Relaxed structures from a DFT study of interstitial O near the interface of amorphous Al2O3 on amorphous InGaZn4O7

They can include metastable forms and reference structures, such as a clean host or a free molecule. Learned potentials proposed many of the starting structures, and made any amorphous part.

A periodic cell (Al52Ga11In11O156Zn44, charge +1, net moment 1 μB), relaxed in HSE06:
274
Lattice="11 0 0 0 11 0 0 0 25.5228" pbc="T T T"
Zn 3.572 4.375 0.037
Zn 0.547 1.352 0.094
O 5.524 3.909 0.154
Zn 2.331 6.912 0.24
O 8.578 7.78 0.172
Al 10.668 4.616 0.313
Zn 5.074 8.666 0.325
Zn 10.539 7.926 0.433
Ga 6.636 0.496 0.459
In 7.52 5.848 0.629
O 7.009 9.736 0.556
O 3.183 8.825 0.737
Zn 8.614 2.272 1.385
O 2.988 5.604 1.425
O 5.958 7.258 1.379
O 3.946 1.86 1.654
O 10.44 1.565 1.769
O 6.838 1.331 2.083
O 7.78 3.903 2.069
O 10.831 4.506 2.115
O 0.844 7.645 2.144
In 7.747 8.461 2.091
In 5.719 3.177 2.218
Zn 4.473 6.511 2.355
Zn 1.342 5.763 2.541
O 8.4 6.518 2.51
Zn 2.419 8.893 2.57
Zn 10.704 10.882 2.656
O 9.544 9.364 2.936
Ga 3.047 0.966 3.001
O 1.654 10.671 3.01
Zn 0.33 2.787 3.108
O 4.916 4.87 3.287
In 9.01 4.83 3.522
Zn 10.589 7.814 3.65
O 3.804 7.879 3.627
O 6.99 9.631 3.639
Zn 6.19 0.57 3.764
O 2.145 2.432 3.756
O 4.319 10.901 3.772
O 5.309 2.449 4.269
O 1.946 5.484 4.423
Zn 5.368 8.809 4.406
In 3.409 3.874 4.543
Ga 8.665 10.112 4.564
O 10.25 0.256 4.703
O 10.239 3.397 4.7
Zn 5.803 5.655 4.836
O 9.935 6.335 4.862
O 0.952 8.431 5.004
Zn 1.03 10.395 5.015
Zn 2.63 7.324 5.108
O 7.501 4.528 5.195
O 7.564 0.47 5.359
O 6.496 7.283 5.453
Zn 4.162 0.256 5.672
In 0.368 4.902 5.732
O 9.034 8.759 5.744
Zn 9.611 1.738 5.844
Ga 8.273 7.046 5.942
O 4.617 4.604 6.045
In 6.166 2.962 6.121
O 5.137 9.614 6.139
O 2.324 0.171 6.206
O 8.115 5.161 6.351
O 1.763 3.604 6.68
In 10.788 8.06 6.762
O 7.983 2.079 6.949
O 3.286 7.704 6.887
Zn 6.585 10.734 6.922
O 5.206 1.286 6.969
Zn 1.558 1.675 7.034
Zn 5.345 8.078 7.268
O 0.585 6.183 7.412
Zn 2.725 9.552 7.508
O 10.691 1.562 7.598
O 8.978 7.171 7.77
O 0.788 9.46 7.764
Zn 4.707 5.038 7.95
O 6.212 3.814 8.093
Zn 2.344 6.773 8.271
Ga 1.996 3.847 8.525
Zn 7.363 5.448 8.457
O 5.75 6.627 8.469
O 6.735 9.588 8.454
Zn 4.205 1.149 8.618
Zn 0.049 10.924 8.719
Zn 7.046 2.282 8.837
Zn 9.962 2.895 8.772
O 2.54 2.118 8.892
O 3.84 10.268 8.923
Zn 10.245 5.81 8.974
O 3.167 5.109 9.104
O 8.816 4.463 9.24
In 8.353 8.581 9.245
O 0.452 4.061 9.476
O 9.515 10.212 9.737
O 5.697 1.373 9.928
O 2.414 7.702 9.899
O 8.606 2.072 10.061
Zn 5.719 10.216 10.12
O 1.197 0.011 10.312
O 10.5 7.128 10.345
Zn 5.636 7.207 10.376
O 7.591 7.15 10.47
In 2.875 9.604 10.703
Ga 8.592 0.418 10.892
In 2.18 1.706 11.031
Ga 8.414 3.715 11.104
Ga 1.139 7.276 11.114
Zn 3.5 5.11 11.249
O 4.803 8.792 11.194
O 6.602 3.894 11.313
Ga 5.419 2.456 11.39
O 7.2 10.414 11.388
O 3.725 3.181 11.468
Zn 0.44 4.435 11.454
Zn 10.818 10.012 11.458
O 3.551 0.31 11.8
O 9.604 4.931 11.823
Zn 9.009 6.993 11.773
O 4.982 6.134 11.936
O 1.753 5.777 12.084
O 1.245 8.842 12.063
O 9.831 0.484 12.208
O 0.755 2.684 12.184
O 9.45 8.704 12.668
Zn 6.492 5.295 12.782
O 8.454 2.647 12.866
Zn 4.763 7.851 12.957
Zn 7.763 9.587 13.045
O 5.656 1.638 13.124
Ga 10.203 2.037 13.171
Al 4.158 0.531 13.413
O 8.019 6.254 13.609
Zn 0.054 8.596 13.722
Zn 9.679 5.305 13.801
O 3.043 7.543 13.884
Ga 7.131 2.426 14.117
Zn 4.331 3.258 14.101
Al 2.043 6.082 14.054
O 6.366 8.34 14.099
Zn 1.599 2.686 14.175
O 2.746 4.431 14.243
O 0.245 6.674 14.231
O 3.215 1.662 14.258
O 6.2 4.073 14.338
O 4.254 9.991 14.334
O 0.215 1.271 14.449
O 10.51 3.735 14.394
O 7.224 10.658 14.613
Al 2.885 8.93 14.949
O 1.27 9.648 14.855
Al 7.581 7.326 14.979
Al 5.811 9.772 15.257
Al 0.383 0.014 15.576
O 7.818 1.901 15.763
O 9.059 7.828 15.841
Al 8.144 0.194 15.983
O 4.355 5.693 16.014
O 1.839 6.021 15.991
O 9.727 10.427 15.957
Al 10.761 3.778 16.112
Al 5.906 4.784 16.061
Al 0.201 6.717 16.06
O 4.598 3.246 16.163
Al 2.975 4.442 16.156
O 6.82 6.382 16.226
O 1.497 3.268 16.261
O 5.337 0.169 16.555
O 10.112 5.425 16.579
O 3.2 8.419 16.594
O 6.39 8.91 16.696
O 7.403 4.164 16.976
Al 9.74 8.971 16.967
O 0.907 0.553 17.082
Al 4.845 1.786 17.119
O 0.341 8.199 17.064
O 9.854 2.882 17.25
Al 3.513 6.503 17.403
Al 1.617 2.015 17.541
Al 7.966 2.544 17.528
Al 8.554 5.376 17.536
O 7.745 0.033 17.724
Al 6.423 7.467 17.791
Al 1.932 8.661 17.826
O 3.286 1.546 17.941
O 3.073 4.737 17.934
Al 6.092 10.257 17.972
O 6.17 2.35 18.207
O 5.023 6.575 18.434
O 7.783 6.607 18.559
O 2.417 7.203 18.619
O 9.485 9.443 18.662
O 2.221 10.042 18.838
O 1.093 2.958 18.93
O 8.79 1.914 19.094
Al 10.197 3.088 19.102
O 9.171 4.59 19.092
O 5.985 8.833 19.068
Al 8.945 0.153 19.232
Al 3.328 0.349 19.245
O 5.089 0.146 19.311
Al 2.506 4.198 19.484
Al 5.736 3.115 19.716
O 3.938 3.122 20.106
O 6.448 4.707 20.051
O 1.135 5.307 20.064
Al 8.18 5.638 20.14
Al 5.187 5.946 20.074
O 0.727 8.424 20.146
Al 10.002 8.517 20.057
O 10.672 0.265 20.258
Al 2.022 6.97 20.323
Al 1.176 10.158 20.411
O 9.33 7.01 20.458
O 7.755 10.819 20.545
O 3.569 5.591 20.635
Al 5.038 8.656 20.552
O 2.44 0.435 20.782
Al 6.106 0.358 20.842
O 10.53 3.045 20.943
O 3.31 8.344 20.961
O 5.901 2.08 21.14
O 5.848 7.174 21.184
Al 0.562 4.382 21.416
O 9.513 9.199 21.638
O 5.289 10.003 21.637
Al 10.742 1.441 21.66
Al 4.26 2.64 21.839
O 2.173 3.788 22.049
O 8.367 5.562 22.012
O 1.828 6.648 22.128
Al 9.02 7.31 22.177
Al 8.403 10.503 22.212
O 0.94 10.093 22.355
O 9.231 1.143 22.512
Al 3.278 5.353 22.497
Al 2.341 0.334 22.569
Al 2.97 8.085 22.721
O 3.949 1.163 22.769
O 4.703 4.09 22.814
O 1.056 1.631 22.941
O 6.831 0.338 22.973
O 10.782 4.837 22.96
O 7.632 7.936 23.01
Al 5.967 7.24 23.067
O 4.202 6.848 23.159
Al 8.947 4.605 23.33
O 10.423 7.508 23.265
O 7.552 3.398 23.39
Al 10.605 9.322 23.355
Al 5.064 10.574 23.356
Al 7.889 1.676 23.52
O 3.251 9.856 23.466
Al 0.799 6.378 23.633
Al 1.636 3.295 23.758
O 8.959 9.965 23.879
Al 6.038 4.231 23.979
O 2.286 5.123 24.094
O 5.755 8.892 24.059
O 6.517 5.894 24.199
O 1.915 7.891 24.185
Al 7.711 8.897 24.541
O 2.996 2.744 24.75
Al 2.103 9.576 24.976
O 5.037 0.407 25.057
O 0.384 3.2 25.085
O 9.058 4.777 25.112
O 0.286 9.558 25.074
O 8.001 1.48 25.244
O 0.359 6.176 25.427
O 2.166 0.32 25.484
Al 3.607 1.343 25.518

A periodic cell (Al52Ga11In11O156Zn44, charge -1, net moment 1 μB), relaxed in HSE06:
274
Lattice="11 0 0 0 11 0 0 0 25.5228" pbc="T T T"
Al 3.632 1.375 0.025
O 5.414 3.692 0.048
Zn 0.644 1.415 0.145
O 8.545 7.785 0.172
Zn 2.211 6.979 0.349
Al 10.627 4.508 0.357
Zn 10.512 7.848 0.378
Zn 5.122 8.708 0.409
Ga 6.681 0.577 0.501
In 7.528 5.878 0.557
O 7.043 9.8 0.575
O 3.233 8.874 0.746
O 3.197 5.721 1.324
Zn 8.832 2.187 1.364
O 6.076 7.316 1.457
O 3.969 1.85 1.706
O 10.629 1.417 1.816
O 9.632 3.937 1.804
O 0.78 4.196 1.814
O 7.003 1.501 2.074
O 1.004 7.571 2.092
In 7.832 8.488 2.117
O 7.25 4.556 2.15
In 5.645 3.253 2.265
Zn 4.596 6.53 2.406
Zn 1.629 5.722 2.585
O 8.951 6.737 2.647
Zn 2.47 8.881 2.589
Zn 10.85 10.831 2.803
O 9.607 9.393 2.983
Ga 3.134 0.959 3.101
Zn 0.4 2.78 3.132
O 1.804 10.638 3.113
O 4.69 4.866 3.41
Zn 10.551 7.662 3.486
In 8.804 4.873 3.592
O 3.87 7.925 3.646
O 7.038 9.629 3.638
Zn 6.434 0.717 3.839
O 4.524 0.04 3.857
O 2.234 2.362 3.947
O 5.706 2.551 4.351
Zn 5.368 8.976 4.424
O 1.95 5.514 4.517
O 10.241 3.503 4.585
Ga 8.724 10.012 4.618
O 10.359 0.165 4.825
In 3.349 3.877 4.771
Zn 5.74 5.673 4.849
O 0.943 8.379 4.86
Zn 2.646 7.346 5.081
Zn 1.118 10.327 5.149
O 9.925 6.357 5.169
O 7.572 5.007 5.314
O 7.749 0.427 5.388
O 6.368 7.344 5.537
Zn 4.328 0.453 5.742
In 0.334 4.862 5.742
Ga 8.146 6.875 5.935
O 8.909 8.691 5.897
Zn 9.451 1.486 5.99
O 2.469 0.2 6.246
In 6.499 3.219 6.192
O 4.659 4.594 6.153
O 5.154 9.723 6.214
In 10.767 7.952 6.576
O 1.788 3.596 6.675
O 3.266 7.73 6.868
Zn 6.693 10.782 6.916
O 5.428 1.452 7.039
Zn 1.544 1.655 7.007
O 8.25 2.472 7.172
Zn 5.314 8.076 7.187
O 0.577 6.168 7.457
Zn 2.789 9.583 7.487
O 10.746 1.46 7.631
O 0.783 9.409 7.572
O 8.698 6.887 7.778
Zn 4.717 5.095 8.024
O 6.298 4.039 8.224
Zn 2.327 6.8 8.256
Ga 1.98 3.84 8.527
O 5.613 6.764 8.549
O 6.82 9.719 8.509
Zn 4.266 1.186 8.574
Zn 9.74 2.864 8.574
Zn 0.069 10.813 8.66
Zn 7.026 2.35 8.805
Zn 7.338 5.636 8.841
O 2.593 2.134 8.899
O 3.863 10.31 8.949
Zn 10.264 5.737 8.962
O 3.125 5.12 9.134
In 8.346 8.52 9.127
O 0.417 4 9.442
O 8.82 4.476 9.376
O 9.533 10.119 9.73
O 5.7 1.419 9.947
O 2.415 7.724 9.899
O 8.586 2.044 10.098
Zn 5.728 10.263 10.114
O 10.488 7.117 10.302
O 1.201 10.972 10.273
O 7.555 7.119 10.437
Zn 5.549 7.3 10.404
In 2.874 9.62 10.705
Ga 8.586 0.371 10.838
In 2.168 1.704 10.976
Ga 8.442 3.686 11.117
Ga 1.124 7.266 11.087
Zn 3.486 5.115 11.229
O 4.788 8.86 11.264
Ga 5.423 2.479 11.405
O 6.627 3.895 11.382
Zn 0.417 4.408 11.398
Zn 10.81 9.976 11.406
O 7.181 10.433 11.42
O 3.724 3.192 11.528
Zn 9.006 6.966 11.733
O 3.496 0.329 11.833
O 9.613 4.938 11.869
O 4.96 6.151 11.948
O 1.726 5.769 12.075
O 1.218 8.819 12.06
O 9.817 0.427 12.185
O 0.75 2.66 12.165
O 9.417 8.654 12.674
Zn 6.484 5.31 12.784
O 8.481 2.641 12.908
Zn 4.743 7.853 12.986
Zn 7.76 9.586 13.042
Ga 10.207 1.978 13.126
O 5.639 1.643 13.15
Al 4.128 0.546 13.431
O 8.005 6.243 13.631
Zn 0.035 8.591 13.704
Zn 9.675 5.298 13.812
O 3.019 7.542 13.891
Al 2.021 6.076 14.038
Ga 7.127 2.431 14.121
Zn 4.318 3.262 14.07
O 6.343 8.33 14.118
Zn 1.578 2.702 14.154
O 2.741 4.438 14.243
O 0.24 6.683 14.247
O 3.196 1.669 14.303
O 6.194 4.074 14.344
O 4.234 9.997 14.347
O 0.2 1.267 14.441
O 10.567 3.758 14.401
O 7.219 10.635 14.627
O 1.25 9.647 14.847
Al 2.864 8.932 14.949
Al 7.567 7.321 14.983
Al 5.793 9.765 15.264
Al 0.374 0.014 15.57
O 7.8 1.889 15.775
O 9.028 7.84 15.855
Al 8.131 0.182 15.992
O 4.354 5.694 16.012
O 1.837 6.011 15.999
O 9.722 10.431 15.966
Al 10.777 3.792 16.116
Al 5.899 4.778 16.058
Al 0.209 6.713 16.066
O 4.598 3.248 16.163
Al 2.977 4.435 16.15
O 6.821 6.375 16.242
O 1.505 3.264 16.267
O 5.333 0.165 16.562
O 10.108 5.435 16.593
O 3.184 8.421 16.59
O 6.346 8.897 16.709
O 7.398 4.161 16.97
Al 9.733 8.969 16.969
O 0.907 0.552 17.072
Al 4.844 1.784 17.112
O 0.335 8.198 17.062
O 9.852 2.89 17.236
Al 3.506 6.492 17.402
Al 1.626 2.008 17.537
Al 7.965 2.548 17.522
Al 8.538 5.382 17.532
O 7.736 10.995 17.727
Al 6.412 7.462 17.803
Al 1.923 8.656 17.828
O 3.291 1.53 17.939
O 3.076 4.727 17.931
Al 6.079 10.244 17.985
O 6.171 2.341 18.203
O 5.014 6.565 18.436
O 7.776 6.608 18.57
O 2.417 7.198 18.614
O 9.48 9.423 18.666
O 2.218 10.039 18.828
O 1.091 2.948 18.922
O 8.795 1.891 19.066
Al 10.191 3.079 19.085
O 9.149 4.574 19.082
O 5.98 8.821 19.085
Al 8.94 0.132 19.23
Al 3.334 0.335 19.246
O 5.092 0.131 19.326
Al 2.508 4.196 19.488
Al 5.726 3.1 19.712
O 6.432 4.694 20.034
O 1.125 5.311 20.026
O 3.931 3.103 20.086
Al 8.169 5.63 20.142
Al 5.177 5.937 20.079
O 0.727 8.413 20.121
Al 10.001 8.495 20.06
O 10.68 0.245 20.247
Al 2.017 6.964 20.319
Al 1.186 10.137 20.419
O 9.347 6.981 20.465
O 7.753 10.811 20.542
O 3.552 5.578 20.617
Al 5.035 8.646 20.573
O 2.464 0.4 20.786
Al 6.108 0.346 20.874
O 10.512 3.036 20.913
O 3.303 8.339 20.958
O 5.885 2.068 21.134
O 5.844 7.16 21.188
Al 0.546 4.384 21.371
Al 10.745 1.435 21.634
O 9.496 9.177 21.625
O 5.296 9.987 21.663
Al 4.233 2.623 21.825
O 2.15 3.765 21.991
O 8.31 5.56 21.993
O 1.812 6.648 22.116
Al 9.008 7.297 22.188
Al 8.416 10.496 22.209
O 0.954 10.043 22.348
O 9.237 1.13 22.484
Al 3.25 5.335 22.487
Al 2.351 0.305 22.578
Al 2.95 8.069 22.73
O 3.95 1.159 22.783
O 4.67 4.075 22.779
O 1.074 1.598 22.862
O 10.753 4.867 22.87
O 6.845 0.334 22.966
O 7.619 7.906 23.04
O 4.184 6.831 23.129
Al 5.946 7.216 23.09
Al 8.945 4.592 23.283
O 10.42 7.499 23.267
O 7.539 3.379 23.351
Al 10.623 9.301 23.378
Al 5.071 10.568 23.393
Al 7.918 1.673 23.52
O 3.262 9.838 23.463
Al 0.786 6.334 23.643
Al 1.568 3.262 23.717
O 8.967 9.949 23.868
Al 6.002 4.172 23.969
O 2.229 5.072 24.04
O 5.759 8.886 24.1
O 6.42 5.855 24.216
O 1.926 7.861 24.203
Al 7.689 8.923 24.552
O 2.86 2.722 24.804
O 0.182 3.12 24.882
O 9.046 4.886 24.999
Al 2.126 9.566 24.994
O 5.076 0.446 25.078
O 0.301 9.507 25.082
O 8.075 1.486 25.233
O 0.317 6.113 25.419
O 2.208 0.309 25.456
Zn 3.525 4.383 25.516
